Relaxed structures from a DFT study of Sn on As's site in GaAs (F-43m)

They can include metastable forms and reference structures, such as a clean host or a free molecule. Learned potentials proposed many of the starting structures, and made any amorphous part.

A periodic cell (As127Ga128Sn, charge -1), relaxed in DD-r2SCAN (8.6% exact exchange):
256
Lattice="-11.3151 11.3151 11.3151 11.3151 -11.3151 11.3151 11.3151 11.3151 -11.3151" pbc="T T T"
Ga 11.316 8.487 -8.488
Ga 8.487 11.317 -8.488
As 7.09 7.091 -7.074
As 12.729 7.072 -7.072
As 9.908 9.909 -7.073
As 7.071 12.729 -7.072
Ga 5.679 5.68 -5.664
Ga 8.497 8.497 -5.659
As 7.073 4.247 -4.239
As 4.246 7.073 -4.239
As 9.901 7.073 -4.244
As 15.556 7.071 -4.244
As 7.073 9.902 -4.244
As 7.07 15.557 -4.244
Ga 5.679 2.822 -2.806
Ga 16.973 2.831 -2.828
Ga 14.141 5.647 -2.839
Ga 2.821 5.68 -2.806
Ga 8.487 5.657 -2.829
Ga 5.656 8.487 -2.829
Ga 11.312 8.486 -2.828
Ga 8.485 11.313 -2.828
Ga 5.646 14.142 -2.839
Ga 2.831 16.973 -2.828
As 7.09 1.412 -1.395
As 12.729 1.414 -1.414
As 18.368 1.416 -1.395
As 4.246 4.247 -1.413
As 9.901 4.242 -1.413
As 15.556 4.242 -1.416
As 1.412 7.091 -1.395
As 7.072 7.072 -1.413
As 12.727 7.053 -1.433
As 4.241 9.902 -1.413
As 9.901 9.902 -1.413
As 1.414 12.73 -1.414
As 7.052 12.727 -1.433
As 4.242 15.557 -1.415
As 1.416 18.368 -1.395
Ga 5.657 -0.002 0
Ga 11.316 -0.002 0.001
Ga 16.961 0.002 0.011
Ga 2.828 2.829 -0.006
Ga 8.497 2.827 0.011
Ga 14.141 2.831 0.001
Ga 5.657 5.657 0.001
Ga 11.313 5.658 0
Ga 2.826 8.497 0.011
Ga 8.486 8.487 0.001
Ga 14.136 8.464 -0.022
Ga -0.002 11.317 0.001
Ga 5.658 11.313 0
Ga 2.83 14.142 0.001
Ga 8.464 14.136 -0.022
Ga 0.001 16.962 0.011
As 1.414 -1.413 1.412
As 7.07 -1.413 1.416
As 12.729 -1.417 1.416
As 18.385 -1.413 1.416
As -1.414 1.414 1.412
As 4.241 1.415 1.412
As 9.908 1.413 1.422
As 15.55 1.416 1.423
As 1.414 4.242 1.412
As 7.073 4.242 1.416
As 12.729 4.246 1.416
As -1.414 7.071 1.416
As 4.241 7.073 1.416
As 9.902 7.073 1.416
As 1.412 9.909 1.422
As 7.073 9.902 1.416
As 12.743 9.87 1.383
As -1.417 12.73 1.415
As 4.245 12.73 1.416
As 9.869 12.743 1.384
As 1.416 15.551 1.422
As -1.414 18.386 1.416
Ga 5.646 -2.818 2.831
Ga 16.972 -2.829 2.827
Ga 2.825 0.003 2.826
Ga 8.487 -0.002 2.831
Ga 14.14 -0.002 2.832
Ga 0.002 2.826 2.826
Ga 5.656 2.827 2.827
Ga 11.318 2.831 2.832
Ga 16.971 2.831 2.831
Ga -2.818 5.647 2.831
Ga 2.826 5.657 2.827
Ga 8.485 5.658 2.827
Ga 14.144 5.664 2.828
Ga -0.002 8.487 2.831
Ga 5.658 8.486 2.827
Ga 11.316 8.498 2.829
Ga 2.831 11.318 2.832
Ga 8.498 11.315 2.83
Ga -0.003 14.141 2.832
Ga 5.664 14.144 2.829
Ga 2.83 16.972 2.831
As 7.052 -4.224 4.246
As 4.235 -1.407 4.245
As 9.901 -1.417 4.243
As 15.556 -1.417 4.244
As 1.414 1.414 4.243
As 7.071 1.414 4.243
As 12.729 1.415 4.243
As -1.407 4.235 4.245
As 4.235 4.235 4.242
As 9.901 4.246 4.243
As 15.557 4.246 4.243
As -4.225 7.053 4.245
As 1.414 7.072 4.243
As 7.053 7.053 4.241
As 12.729 7.077 4.243
As -1.417 9.902 4.243
As 4.246 9.902 4.244
As 1.414 12.729 4.243
As 7.076 12.729 4.244
As -1.417 15.557 4.243
As 4.245 15.557 4.243
As 9.869 9.869 4.257
Ga 5.658 -5.657 5.66
Ga 2.826 -2.828 5.66
Ga 8.485 -2.829 5.66
Ga 14.143 -2.835 5.658
Ga 0.002 0.003 5.66
Ga 5.656 0.002 5.66
Ga 11.318 -0.002 5.655
Ga 16.971 -0.002 5.656
Ga -2.828 2.827 5.66
Ga 2.825 2.826 5.66
Ga 8.487 2.831 5.656
Ga 14.14 2.831 5.655
Ga 5.646 5.647 5.656
Ga -5.657 5.658 5.66
Ga 0.001 5.657 5.66
Ga 11.315 5.665 5.658
Ga -2.83 8.486 5.66
Ga 2.83 8.487 5.656
Ga 8.464 8.464 5.651
Ga -0.003 11.318 5.655
Ga 5.664 11.315 5.658
Ga 11.267 11.269 5.704
Ga -2.836 14.144 5.658
Ga 2.831 14.141 5.655
Ga -0.002 16.972 5.656
As 7.073 -7.073 7.071
As 12.743 -7.041 7.103
As 9.901 -4.244 7.071
As 1.414 -1.413 7.075
As 7.073 -1.413 7.071
As 12.729 -1.417 7.071
As -1.414 1.414 7.075
As 4.241 1.414 7.075
As 9.908 1.416 7.064
As 15.55 1.413 7.064
As 1.413 4.242 7.075
As 7.07 4.242 7.071
As 12.729 4.246 7.071
As -1.414 7.073 7.071
As 4.242 7.071 7.071
As 9.897 7.071 7.076
As -4.245 9.902 7.071
As 1.416 9.909 7.064
As 7.071 9.897 7.076
As 12.715 9.87 7.103
As -7.041 12.744 7.103
As -1.417 12.73 7.071
As 4.245 12.729 7.071
As 9.869 12.715 7.104
As 1.412 15.55 7.064
Ga 8.486 -5.658 8.486
Ga 5.656 -2.828 8.486
Ga 11.313 -2.829 8.487
Ga 2.828 0 8.493
Ga 8.497 0.002 8.475
Ga 14.141 -0.002 8.486
Ga -0.001 2.829 8.493
Ga 5.658 2.831 8.487
Ga 11.317 2.831 8.485
Ga -2.829 5.657 8.486
Ga 2.83 5.658 8.487
Ga 8.486 5.657 8.486
Ga -5.658 8.487 8.486
Ga 0.001 8.497 8.476
Ga 5.656 8.487 8.486
Ga 11.322 8.464 8.508
Ga -2.83 11.313 8.487
Ga 2.83 11.317 8.486
Ga 8.463 11.322 8.509
Ga -0.002 14.142 8.486
As 9.901 -7.073 9.9
As 7.072 -4.244 9.9
As 4.246 -1.418 9.9
As 9.901 -1.413 9.9
As 1.414 1.414 9.906
As 7.09 1.417 9.882
As -1.419 4.247 9.9
As 4.241 4.242 9.902
As 9.902 4.243 9.902
As -4.244 7.072 9.901
As 1.416 7.091 9.882
As 7.071 7.072 9.901
As -7.073 9.902 9.9
As -1.414 9.902 9.9
As 4.242 9.902 9.902
As 9.897 9.897 9.902
Ga 8.485 -8.484 11.315
Ga 5.657 -5.658 11.316
Ga 11.312 -5.657 11.315
Ga 8.487 -2.828 11.315
Ga 0 0.001 11.327
Ga 5.68 0.007 11.293
Ga 2.828 2.828 11.327
Ga 8.485 2.831 11.315
Ga -5.659 5.657 11.316
Ga 0.006 5.68 11.293
Ga 5.657 5.657 11.315
Ga -8.485 8.486 11.315
Ga -2.829 8.487 11.316
Ga 2.83 8.486 11.315
Ga 8.486 8.487 11.316
As 7.073 -7.073 12.731
As 4.246 -4.244 12.726
As 7.073 -1.418 12.726
As 4.274 1.401 12.698
As -4.245 4.246 12.726
As 7.071 4.242 12.731
As 1.4 4.275 12.698
As -7.073 7.073 12.731
As -1.419 7.073 12.726
As 4.241 7.071 12.731
Ga 2.875 -0.047 14.097
Ga 8.479 0 14.144
Ga 5.646 2.828 14.144
Ga -0.047 2.876 14.097
Ga 2.828 5.646 14.145
Ga 8.485 5.658 14.142
Ga -0.001 8.48 14.144
Ga 5.68 -2.851 14.151
Ga -2.852 5.68 14.151
As 4.274 -1.445 15.544
As -1.446 4.274 15.545
Sn 1.414 1.414 15.558
As 7.067 1.415 15.558
As 4.274 4.274 15.572
As 1.414 7.067 15.558
Ga 2.828 -2.817 16.972
Ga 5.646 0.001 16.972
Ga -2.817 2.828 16.972
Ga 2.875 2.876 17.019
Ga 0 5.646 16.972
As 4.242 -4.242 18.386
Ga 2.828 0.001 19.79
Ga 0 2.828 19.79
As 1.414 1.414 21.211
Ga -0.001 0 22.624

A periodic cell (As127Ga128Sn, net moment 1 μB), relaxed in r2SCAN:
256
Lattice="-11.3357 11.3357 11.3357 11.3357 -11.3357 11.3357 11.3357 11.3357 -11.3357" pbc="T T T"
Ga 11.337 8.502 -8.503
Ga 8.502 11.338 -8.502
As 7.107 7.107 -7.087
As 12.752 7.084 -7.085
As 9.927 9.927 -7.087
As 7.085 12.753 -7.085
Ga 5.7 5.701 -5.667
Ga 17 5.666 -5.666
Ga 8.515 8.515 -5.668
Ga 14.168 8.501 -5.668
Ga 5.668 11.336 -5.669
As 9.919 7.085 -4.253
As 15.585 7.083 -4.253
As 7.086 9.921 -4.252
As 7.089 4.256 -4.247
As 18.416 4.252 -4.247
As 4.256 7.09 -4.244
Ga 5.682 2.837 -2.819
Ga 11.334 2.832 -2.834
Ga 17 2.833 -2.83
Ga 2.834 5.701 -2.801
Ga 8.505 5.669 -2.832
Ga 14.168 5.654 -2.847
Ga 5.67 8.507 -2.831
Ga 11.336 8.498 -2.837
Ga 2.832 11.336 -2.833
Ga 8.503 11.334 -2.837
Ga 5.661 14.172 -2.84
As 1.415 1.418 -1.417
As 7.095 1.416 -1.406
As 12.752 1.417 -1.416
As 18.397 1.419 -1.394
As 9.919 4.249 -1.416
As 15.584 4.25 -1.417
As 4.254 4.256 -1.412
As 1.414 7.107 -1.394
As 7.085 7.085 -1.416
As 12.75 7.062 -1.439
As 4.249 9.921 -1.415
As 9.917 9.915 -1.421
As 7.074 12.747 -1.427
As 1.416 12.753 -1.416
As 4.25 15.586 -1.417
As 1.418 18.409 -1.406
Ga 5.665 0.001 -0.003
Ga 11.336 0.001 0.001
Ga 16.989 0.001 0.015
Ga 2.835 2.835 -0.003
Ga 8.508 2.835 0.007
Ga 14.167 2.835 0.001
Ga -0.001 5.669 0.002
Ga 5.669 5.669 0.004
Ga 11.334 5.666 -0.001
Ga 17.005 5.664 -0.001
Ga 2.833 8.515 0.015
Ga 8.502 8.5 0.001
Ga 14.169 8.469 -0.033
Ga -0.002 11.337 0.001
Ga 5.664 11.334 0.002
Ga 11.345 11.323 -0.006
Ga 2.832 14.169 0.001
Ga 8.483 14.17 -0.018
Ga -0.001 16.997 0.007
As 1.417 -1.417 1.416
As 7.084 -1.416 1.418
As 12.752 -1.417 1.418
As 18.419 -1.415 1.418
As -1.417 1.417 1.416
As 4.25 1.416 1.416
As 9.923 1.416 1.422
As 15.578 1.419 1.426
As 7.085 4.249 1.418
As 1.417 4.25 1.416
As 12.752 4.252 1.418
As -1.416 7.084 1.419
As 4.248 7.085 1.418
As 9.918 7.083 1.417
As 1.414 9.927 1.426
As 7.08 9.915 1.416
As 12.764 9.873 1.374
As 9.899 12.739 1.398
As -1.419 12.752 1.418
As 4.25 12.753 1.418
As 1.417 15.582 1.422
As -1.416 18.42 1.418
Ga 5.661 -2.828 2.832
Ga 11.338 -2.832 2.837
Ga 17.006 -2.831 2.835
Ga 2.833 0.001 2.831
Ga 8.502 0.001 2.835
Ga 14.166 0 2.839
Ga 0.002 2.831 2.831
Ga 5.667 2.832 2.833
Ga 11.338 2.837 2.837
Ga 17.002 2.835 2.836
Ga -2.828 5.661 2.833
Ga 2.831 5.667 2.833
Ga 8.5 5.666 2.833
Ga 14.17 5.671 2.833
Ga -0.002 8.502 2.836
Ga 5.664 8.498 2.835
Ga 11.334 8.505 2.834
Ga 2.833 11.338 2.839
Ga 8.495 11.323 2.844
Ga -0.004 14.167 2.837
Ga 5.666 14.167 2.837
Ga -2.833 17.004 2.833
Ga 2.832 17.003 2.835
As 1.417 1.416 4.25
As 4.242 4.242 4.249
As 7.062 7.062 4.249
As 12.751 7.085 4.25
As -4.252 12.754 4.25
As 7.074 -4.241 4.257
As 12.755 -4.249 4.254
As 4.247 -1.414 4.253
As 9.919 -1.417 4.251
As 15.586 -1.417 4.252
As 7.085 1.417 4.251
As 12.753 1.418 4.252
As -1.413 4.246 4.252
As 9.919 4.252 4.251
As 15.586 4.253 4.252
As -4.24 7.074 4.252
As 1.416 7.084 4.251
As -1.419 9.919 4.252
As 4.25 9.918 4.252
As 9.875 9.873 4.263
As 7.082 12.75 4.254
As 1.415 12.752 4.252
As -1.419 15.586 4.251
As 4.25 15.586 4.251
Ga 11.345 -5.662 5.68
Ga 8.503 -2.831 5.67
Ga 14.174 -2.833 5.673
Ga 0.004 0.003 5.668
Ga 5.668 0.001 5.668
Ga 11.34 0 5.666
Ga -2.834 2.833 5.667
Ga 2.831 2.829 5.668
Ga 8.502 2.835 5.666
Ga 14.168 2.837 5.668
Ga 0 5.667 5.667
Ga 5.654 5.654 5.667
Ga 11.334 5.671 5.669
Ga -2.838 8.504 5.667
Ga 2.833 8.501 5.667
Ga 8.468 8.469 5.668
Ga -0.004 11.336 5.668
Ga 5.666 11.331 5.673
Ga 11.238 11.293 5.71
Ga -2.838 14.171 5.669
Ga 2.833 14.165 5.666
Ga 8.495 14.16 5.68
Ga -0.002 17.002 5.666
As 12.764 -7.042 7.131
As 9.917 -4.247 7.088
As 1.417 -1.417 7.085
As 7.086 -1.416 7.083
As 12.753 -1.417 7.085
As -1.417 1.417 7.085
As 4.251 1.416 7.085
As 9.927 1.419 7.077
As 15.583 1.416 7.082
As 1.416 4.25 7.085
As 7.083 4.25 7.083
As -4.252 4.251 7.084
As 12.753 4.253 7.085
As -1.417 7.085 7.084
As 4.248 7.083 7.084
As 9.913 7.08 7.089
As -4.257 9.923 7.081
As 1.418 9.922 7.082
As 7.079 9.913 7.091
As 12.735 9.903 7.101
As 9.875 12.741 7.131
As -7.07 12.77 7.101
As -1.419 12.752 7.085
As 4.25 12.752 7.085
As 1.414 15.578 7.077
Ga 8.502 -5.668 8.504
Ga 5.67 -2.836 8.497
Ga 11.336 -2.831 8.505
Ga 2.838 -0.005 8.501
Ga 8.515 0.001 8.489
Ga 0.002 2.831 8.5
Ga 5.671 2.833 8.499
Ga 11.337 2.835 8.501
Ga -2.836 5.67 8.499
Ga 2.835 5.666 8.499
Ga 8.5 5.664 8.504
Ga 14.168 5.671 8.5
Ga -5.673 8.506 8.498
Ga -0.003 8.508 8.496
Ga 5.662 8.499 8.504
Ga 11.332 8.487 8.516
Ga -2.838 11.336 8.5
Ga 2.833 11.337 8.503
Ga 8.468 11.335 8.535
As 9.918 -7.085 9.921
As 7.085 -4.252 9.918
As 4.256 -1.423 9.914
As 9.919 -1.415 9.918
As 1.419 1.414 9.917
As 7.107 1.419 9.896
As -1.416 4.249 9.919
As 9.92 4.25 9.92
As 4.254 4.252 9.915
As -4.252 7.085 9.918
As 1.422 7.095 9.909
As 7.084 7.084 9.92
As -7.089 9.923 9.913
As -1.417 9.919 9.918
As 4.248 9.92 9.921
As 9.913 9.915 9.923
Ga 8.5 -8.501 11.337
Ga 8.505 -2.836 11.334
Ga 5.7 0 11.303
Ga 2.846 2.824 11.33
Ga 8.503 2.835 11.335
Ga -5.671 5.67 11.334
Ga -0.001 5.686 11.318
Ga 5.669 5.667 11.336
Ga -8.503 8.504 11.333
Ga -2.836 8.505 11.334
Ga 2.835 8.505 11.337
Ga 8.5 8.5 11.34
Ga 11.334 11.334 11.333
As 4.254 -4.255 12.748
As 7.088 -1.421 12.748
As 4.296 1.405 12.71
As 1.43 4.27 12.734
As 7.085 -7.086 12.755
As -4.251 4.249 12.755
As 7.086 4.251 12.753
As -7.086 7.085 12.753
As -1.416 7.085 12.755
As 4.254 7.089 12.752
Ga 2.875 -0.042 14.072
Ga -0.086 2.919 14.084
Ga 5.682 -2.848 14.167
Ga 8.498 -0.001 14.168
Ga 5.664 2.835 14.169
Ga -2.853 5.686 14.169
Ga 2.846 5.674 14.179
As 4.266 -1.433 15.569
Sn 1.436 1.397 15.606
As -1.437 4.27 15.601
As 4.296 4.294 15.598
Ga 5.665 -5.665 17.003
Ga 2.825 -2.82 16.996
Ga 5.654 0.008 16.996
Ga 2.875 2.931 17.046
As 4.246 -4.245 18.417
Ga 2.825 0.008 19.824
Ga -0.001 2.835 19.835

A periodic cell (As127Ga128Sn, charge -1), relaxed in r2SCAN:
256
Lattice="-11.3357 11.3357 11.3357 11.3357 -11.3357 11.3357 11.3357 11.3357 -11.3357" pbc="T T T"
Ga 11.337 8.503 -8.504
Ga 8.502 11.338 -8.504
As 7.104 7.104 -7.087
As 12.752 7.085 -7.085
As 9.926 9.927 -7.086
As 7.084 12.753 -7.085
Ga 5.69 5.691 -5.675
Ga 8.512 8.513 -5.67
As 9.919 7.086 -4.252
As 15.585 7.084 -4.251
As 7.086 9.92 -4.252
As 7.083 15.585 -4.251
As 7.085 4.255 -4.247
As 4.254 7.086 -4.247
Ga 5.69 2.827 -2.811
Ga 17.003 2.836 -2.833
Ga 2.826 5.691 -2.811
Ga 8.502 5.667 -2.834
Ga 14.167 5.657 -2.845
Ga 5.667 8.502 -2.834
Ga 11.333 8.501 -2.833
Ga 8.501 11.334 -2.833
Ga 5.656 14.168 -2.845
Ga 2.836 17.004 -2.833
As 7.104 1.415 -1.398
As 12.752 1.417 -1.417
As 18.401 1.419 -1.397
As 9.919 4.25 -1.415
As 4.254 4.255 -1.416
As 15.585 4.25 -1.418
As 1.414 7.104 -1.398
As 7.085 7.085 -1.416
As 12.75 7.066 -1.436
As 4.249 9.92 -1.415
As 9.919 9.92 -1.416
As 1.416 12.753 -1.417
As 7.065 12.75 -1.436
As 4.25 15.585 -1.418
As 1.419 18.401 -1.398
Ga 11.337 -0.002 0.001
Ga 16.992 0.002 0.011
Ga 2.834 2.834 -0.007
Ga 8.512 2.832 0.011
Ga 14.167 2.836 0.001
Ga 5.667 5.667 0.001
Ga 11.333 5.668 0
Ga 2.831 8.513 0.011
Ga 8.502 8.502 0.001
Ga 14.162 8.479 -0.022
Ga -0.003 11.338 0.001
Ga 5.668 11.334 0
Ga 2.835 14.168 0.001
Ga 8.479 14.162 -0.022
Ga 0.002 16.993 0.011
As 1.416 -1.416 1.414
As 7.083 -1.416 1.419
As 12.752 -1.42 1.418
As 18.419 -1.415 1.418
As -1.416 1.417 1.414
As 4.249 1.417 1.414
As 9.926 1.415 1.425
As 15.578 1.419 1.425
As 1.417 4.25 1.414
As 7.086 4.25 1.418
As 12.752 4.254 1.418
As -1.417 7.084 1.419
As 4.249 7.086 1.418
As 9.919 7.086 1.418
As 1.415 9.927 1.425
As 7.085 9.92 1.418
As 12.766 9.888 1.386
As -1.42 12.753 1.418
As 4.253 12.753 1.418
As 9.887 12.767 1.386
As 1.418 15.579 1.425
As -1.416 18.419 1.418
Ga 5.656 -2.823 2.836
Ga 2.83 0.003 2.832
Ga 8.502 -0.002 2.836
Ga 14.166 -0.002 2.837
Ga 0.003 2.831 2.832
Ga 5.666 2.832 2.832
Ga 11.338 2.836 2.837
Ga 17.002 2.836 2.836
Ga -2.823 5.657 2.836
Ga 2.831 5.667 2.832
Ga 8.501 5.668 2.832
Ga 14.169 5.675 2.834
Ga -0.003 8.503 2.836
Ga 5.668 8.501 2.832
Ga 11.336 8.513 2.834
Ga 2.836 11.339 2.837
Ga 8.513 11.336 2.834
Ga -0.003 14.166 2.837
Ga 5.674 14.17 2.834
Ga 2.835 17.003 2.836
As 4.242 4.243 4.249
As 7.065 7.066 4.249
As 7.065 -4.232 4.253
As 4.242 -1.409 4.253
As 9.919 -1.42 4.251
As 15.585 -1.42 4.251
As 1.416 1.417 4.251
As 7.084 1.417 4.251
As 12.752 1.417 4.251
As -1.409 4.243 4.253
As 9.919 4.254 4.251
As 15.585 4.254 4.251
As -4.232 7.066 4.253
As 1.416 7.085 4.251
As 12.752 7.09 4.251
As -1.42 9.92 4.251
As 4.253 9.92 4.251
As 9.887 9.888 4.265
As 1.416 12.753 4.251
As 7.089 12.753 4.251
As -1.42 15.586 4.251
As 4.253 15.586 4.251
Ga 5.668 -5.667 5.67
Ga 2.831 -2.833 5.67
Ga 8.501 -2.834 5.67
Ga 14.169 -2.841 5.668
Ga 0.003 0.003 5.671
Ga 5.666 0.002 5.67
Ga 11.338 -0.002 5.665
Ga 17.002 -0.002 5.666
Ga -2.833 2.832 5.67
Ga 2.83 2.831 5.671
Ga 8.502 2.836 5.666
Ga 14.166 2.836 5.665
Ga -5.668 5.668 5.67
Ga 0.001 5.667 5.67
Ga 5.656 5.657 5.666
Ga 11.335 5.675 5.668
Ga -2.835 8.501 5.67
Ga 2.835 8.503 5.666
Ga 8.479 8.479 5.661
Ga -0.003 11.339 5.665
Ga 5.674 11.335 5.668
Ga 11.288 11.289 5.715
Ga -2.841 14.17 5.668
Ga 2.836 14.166 5.665
Ga -0.003 17.003 5.666
As 7.085 -7.086 7.084
As 12.766 -7.054 7.116
As 9.919 -4.252 7.084
As 1.417 -1.416 7.088
As 7.086 -1.416 7.084
As 12.752 -1.42 7.084
As -1.416 1.417 7.088
As 4.249 1.417 7.088
As 9.926 1.419 7.077
As 15.578 1.415 7.077
As 1.416 4.25 7.088
As 7.083 4.25 7.084
As 12.752 4.254 7.084
As -1.416 7.086 7.084
As 4.25 7.084 7.084
As 9.915 7.084 7.089
As -4.252 9.92 7.084
As 1.418 9.927 7.077
As 7.084 9.915 7.089
As 12.738 9.888 7.116
As 9.887 12.739 7.116
As -7.054 12.767 7.116
As -1.42 12.753 7.084
As 4.253 12.753 7.084
As 1.415 15.579 7.077
Ga 8.502 -5.668 8.502
Ga 5.667 -2.833 8.501
Ga 11.333 -2.834 8.503
Ga 2.834 0 8.509
Ga 8.512 0.002 8.491
Ga 14.167 -0.002 8.501
Ga -0.001 2.834 8.509
Ga 5.668 2.836 8.502
Ga 11.337 2.836 8.501
Ga -2.834 5.667 8.501
Ga 2.836 5.669 8.502
Ga 8.502 5.667 8.501
Ga -5.669 8.502 8.502
Ga 0.002 8.513 8.491
Ga 5.667 8.502 8.501
Ga 11.343 8.479 8.525
Ga -2.835 11.334 8.503
Ga 2.835 11.338 8.501
Ga 8.479 11.343 8.525
Ga -0.003 14.168 8.501
As 9.919 -7.086 9.918
As 7.085 -4.251 9.919
As 4.254 -1.42 9.918
As 9.919 -1.415 9.918
As 1.416 1.417 9.924
As 7.104 1.419 9.9
As 4.249 4.25 9.92
As -1.421 4.254 9.918
As 9.92 4.25 9.92
As -4.252 7.085 9.919
As 1.419 7.104 9.9
As 7.084 7.085 9.919
As -7.086 9.92 9.918
As -1.416 9.92 9.918
As 4.25 9.92 9.92
As 9.915 9.915 9.92
Ga 8.501 -8.5 11.335
Ga 5.667 -5.668 11.337
Ga 11.333 -5.667 11.335
Ga 8.502 -2.833 11.337
Ga 0 0 11.347
Ga 5.69 0.007 11.313
Ga 2.833 2.834 11.347
Ga 8.501 2.836 11.335
Ga -5.669 5.667 11.337
Ga 0.007 5.691 11.313
Ga 5.667 5.668 11.336
Ga -8.5 8.501 11.335
Ga -2.834 8.502 11.337
Ga 2.836 8.501 11.335
Ga 8.502 8.503 11.337
Ga -5.668 11.334 11.335
As 4.254 -4.252 12.749
As 7.085 -1.42 12.749
As 4.281 1.403 12.722
As -4.252 4.254 12.749
As 1.402 4.282 12.722
As -1.421 7.086 12.749
As 7.086 -7.085 12.754
As 7.083 4.25 12.754
As -7.086 7.086 12.754
As 4.249 7.084 12.754
Ga 2.881 -0.047 14.123
Ga -0.048 2.881 14.123
Ga 5.69 -2.856 14.177
Ga 8.494 0 14.17
Ga 5.656 2.834 14.17
Ga -2.857 5.691 14.177
Ga 2.833 5.656 14.17
Ga 8.501 5.669 14.168
Ga -0.001 8.495 14.17
Ga 5.668 8.501 14.168
As 4.281 -1.448 15.573
Sn 1.416 1.417 15.587
As 7.079 1.417 15.587
As -1.448 4.282 15.573
As 4.281 4.282 15.601
As 1.416 7.08 15.587
Ga 2.833 -2.822 17.003
Ga 5.656 0 17.003
Ga -2.823 2.834 17.003
Ga 0 5.656 17.003
Ga 2.881 2.881 17.051
As 4.249 -4.25 18.42
Ga 2.833 0 19.826
Ga 0 2.834 19.826
As 1.416 1.417 21.25
Ga -0.001 0 22.665
